Relaxed crystal structures

Ba3CaNb2O9 (P-3m1), relaxed in r2SCAN:
{"group": "P-3m1", "cell": {"a": 5.913, "c": 7.303}, "sites": [["Ba", "1a", 0, 0, 0], ["Ba", "2d", "1/3", "2/3", 0.3271], ["Ca", "1b", 0, 0, 0.5], ["Nb", "2d", "1/3", "2/3", 0.8295], ["O", "3e", 0.5, 0, 0], ["O", "6i", 0.177, 0.823, 0.6867]]}

CdO (Fm-3m), relaxed in r2SCAN:
{"group": "Fm-3m", "cell": {"a": 4.706}, "sites": [["Cd", "4a", 0, 0, 0], ["O", "4b", 0.5, 0.5, 0.5]]}
